Relaxed surfaces of TiCu3Te4 (P-43m)

Miller indices refer to the conventional cell with roughly a = 5.9 Å. A slab's termination, or an adsorbate's site, needn't be the most stable one. Unless it was free, the lattice is the bulk crystal's, which may come from another functional.

A (100) slab (18 Cu, 24 Te and 6 Ti atoms), relaxed in r2SCAN+rVV10:
48
Lattice="5.859 0 0 0 11.7181 0 0 0 32.2771" pbc="T T F"
Cu 0 0 7.671
Te 1.565 1.581 8.701
Te 4.37 4.384 8.73
Te 1.489 7.334 8.73
Te 4.294 10.137 8.701
Cu 2.93 0 10.231
Cu 5.835 2.938 10.244
Cu 2.93 5.859 10.247
Cu 0.024 8.781 10.244
Ti 0 0 10.256
Ti 0 5.859 10.271
Te 4.337 1.506 11.782
Te 1.518 4.322 11.798
Te 4.341 7.396 11.798
Te 1.522 10.212 11.782
Cu 0 0 13.204
Cu 0 5.859 13.191
Te 1.533 1.517 14.618
Te 4.346 4.327 14.606
Te 1.513 7.391 14.606
Te 4.326 10.201 14.618
Ti 0 0 16.142
Cu 0.006 2.93 16.139
Ti 0 5.859 16.135
Cu 2.93 5.859 16.117
Cu 5.853 8.789 16.139
Cu 2.93 0 16.16
Te 4.346 1.532 17.671
Te 1.533 4.342 17.659
Te 4.326 7.376 17.659
Te 1.513 10.186 17.671
Cu 0 0 19.086
Cu 0 5.859 19.073
Te 1.518 1.537 20.479
Te 4.337 4.353 20.495
Te 1.522 7.365 20.495
Te 4.341 10.181 20.479
Ti 0 0 22.006
Cu 2.93 0 22.03
Cu 5.835 2.922 22.033
Ti 0 5.859 22.021
Cu 2.93 5.859 22.047
Cu 0.024 8.797 22.033
Te 4.37 1.475 23.547
Te 1.489 10.243 23.547
Te 1.565 4.278 23.576
Te 4.294 7.44 23.576
Cu 0 5.859 24.606

A (100) slab (9 Cu, 12 Te and 3 Ti atoms), relaxed in r2SCAN+rVV10 with the first 11 atoms held:
24
Lattice="5.859 0 0 0 5.859 0 0 0 30.8743" pbc="T T F"
Te 1.527 1.527 11.806
Te 4.332 4.332 11.806
Cu 0 0 13.209
Te 4.332 1.527 14.612
Te 1.527 4.332 14.612
Ti 0 0 16.139
Cu 2.93 0 16.139
Cu 0 2.93 16.139
Te 1.527 1.527 17.665
Te 4.332 4.332 17.665
Cu 0 0 19.068
Cu 0 0 7.699
Te 4.291 1.568 8.725
Te 1.568 4.291 8.725
Ti 0 0 10.297
Cu 2.93 0 10.265
Cu 0 2.93 10.265
Te 4.334 1.525 20.467
Te 1.525 4.334 20.467
Ti 0 0 21.999
Cu 2.93 0 22.013
Cu 0 2.93 22.013
Te 1.501 1.501 23.504
Te 4.358 4.358 23.504

A (111) slab (12 Cu, 16 Te and 4 Ti atoms), relaxed in r2SCAN+rVV10 with the first 16 atoms held:
32
Lattice="8.2859 0 0 4.143 7.1758 0 0 0 26.5395" pbc="T T F"
Cu 4.143 0 10.733
Cu 2.071 3.588 10.733
Cu 6.214 3.588 10.733
Te 1.984 1.145 11.543
Te 6.302 1.145 11.543
Te 4.143 4.885 11.543
Te 8.286 4.784 11.686
Ti 4.143 2.392 12.424
Cu 2.071 1.196 14.115
Cu 6.214 1.196 14.115
Cu 4.143 4.784 14.115
Te 8.286 2.493 14.925
Te 6.302 5.929 14.925
Te 10.27 5.929 14.925
Te 4.143 2.392 15.069
Ti 0 0 15.807
Te 0 0 6.974
Cu 8.286 2.347 7.743
Cu 6.176 6.002 7.743
Cu 10.396 6.002 7.743
Te 4.143 0.128 8.156
Te 2.182 3.524 8.156
Te 6.104 3.524 8.156
Ti 8.286 4.784 9.044
Cu 8.286 2.415 17.509
Cu 6.234 5.968 17.509
Cu 10.337 5.968 17.509
Te 0 0 18.435
Te 4.143 0.053 18.413
Te 2.117 3.561 18.413
Te 6.168 3.561 18.413
Ti 8.286 4.784 19.173

A (211) slab (15 Cu, 20 Te and 5 Ti atoms), relaxed in r2SCAN+rVV10 with the first 16 atoms held:
40
Lattice="8.2859 0 0 0 10.1481 0 0 0 25.6156" pbc="T T F"
Cu 4.143 1.691 10.989
Ti 0 6.765 10.989
Te 0 9.41 10.989
Te 4.143 9.267 11.09
Te 1.984 2.501 12.134
Te 6.302 2.501 12.134
Cu 2.071 5.074 12.185
Cu 6.214 5.074 12.185
Ti 4.143 3.383 13.38
Te 4.143 6.027 13.38
Cu 0 8.457 13.38
Te 0 5.884 13.482
Te 2.159 9.267 14.526
Te 6.127 9.267 14.526
Cu 2.071 1.691 14.576
Cu 6.214 1.691 14.576
Te 2.006 9.288 7.34
Te 6.28 9.288 7.34
Te 0 2.938 7.419
Cu 2.029 1.589 7.781
Cu 6.257 1.589 7.781
Te 4.143 2.687 8.605
Ti 4.143 10.146 8.588
Cu 0 4.86 8.96
Te 2.162 5.878 9.736
Te 6.124 5.878 9.736
Cu 2.057 8.475 9.76
Cu 6.229 8.475 9.76
Te 0 2.697 15.739
Cu 4.143 5.098 15.789
Ti 0 10.123 15.77
Te 4.143 2.515 15.872
Te 2.026 5.907 17.001
Te 6.26 5.907 17.001
Cu 2.107 8.485 16.994
Cu 6.179 8.485 16.994
Cu 0 1.497 17.869
Ti 4.143 6.799 18.127
Te 0 9.238 18.323
Te 4.143 9.353 18.31

A (311) slab (18 Cu, 24 Te and 6 Ti atoms), relaxed in r2SCAN+rVV10 with the first 23 atoms held:
48
Lattice="8.2859 0 0 4.143 13.7406 0 0 0 25.7971" pbc="T T F"
Te 2.159 4.346 10.883
Te 6.127 4.346 10.883
Te 8.286 11.189 11.033
Te 4.143 11.348 10.958
Cu 4.143 0 11.381
Cu 2.071 6.87 11.381
Cu 6.214 6.87 11.381
Ti 8.286 4.997 12.264
Te 1.984 0.598 12.65
Te 6.302 0.598 12.65
Te 8.286 7.601 12.724
Te 4.143 7.442 12.799
Cu 2.071 3.123 13.147
Cu 6.214 3.123 13.147
Cu 4.143 9.993 13.147
Ti 4.143 1.249 14.031
Te 6.302 10.591 14.416
Te 10.27 10.591 14.416
Te 4.143 3.853 14.491
Te 8.286 3.695 14.566
Cu 8.286 6.246 14.914
Cu 6.214 13.116 14.914
Cu 10.357 13.116 14.914
Te 6.135 11.915 7.363
Te 10.437 11.915 7.363
Te 8.286 1.876 8.044
Cu 2.041 0.514 8.21
Cu 6.245 0.514 8.21
Ti 8.286 12.521 8.737
Te 6.269 8.121 9.146
Te 10.303 8.121 9.146
Te 4.143 1.423 9.232
Cu 6.218 10.649 9.572
Cu 10.354 10.649 9.572
Cu 8.286 3.469 9.933
Ti 4.143 8.75 10.504
Ti 4.143 11.217 15.787
Te 2.118 6.836 16.249
Te 6.168 6.836 16.249
Te 8.286 0.158 16.263
Cu 4.143 2.32 16.398
Te 8.286 13.616 16.387
Cu 6.253 9.374 16.699
Cu 10.319 9.374 16.699
Ti 8.286 7.511 17.515
Te 4.143 9.869 18.134
Cu 4.143 12.316 18.129
Te 8.286 9.987 18.159
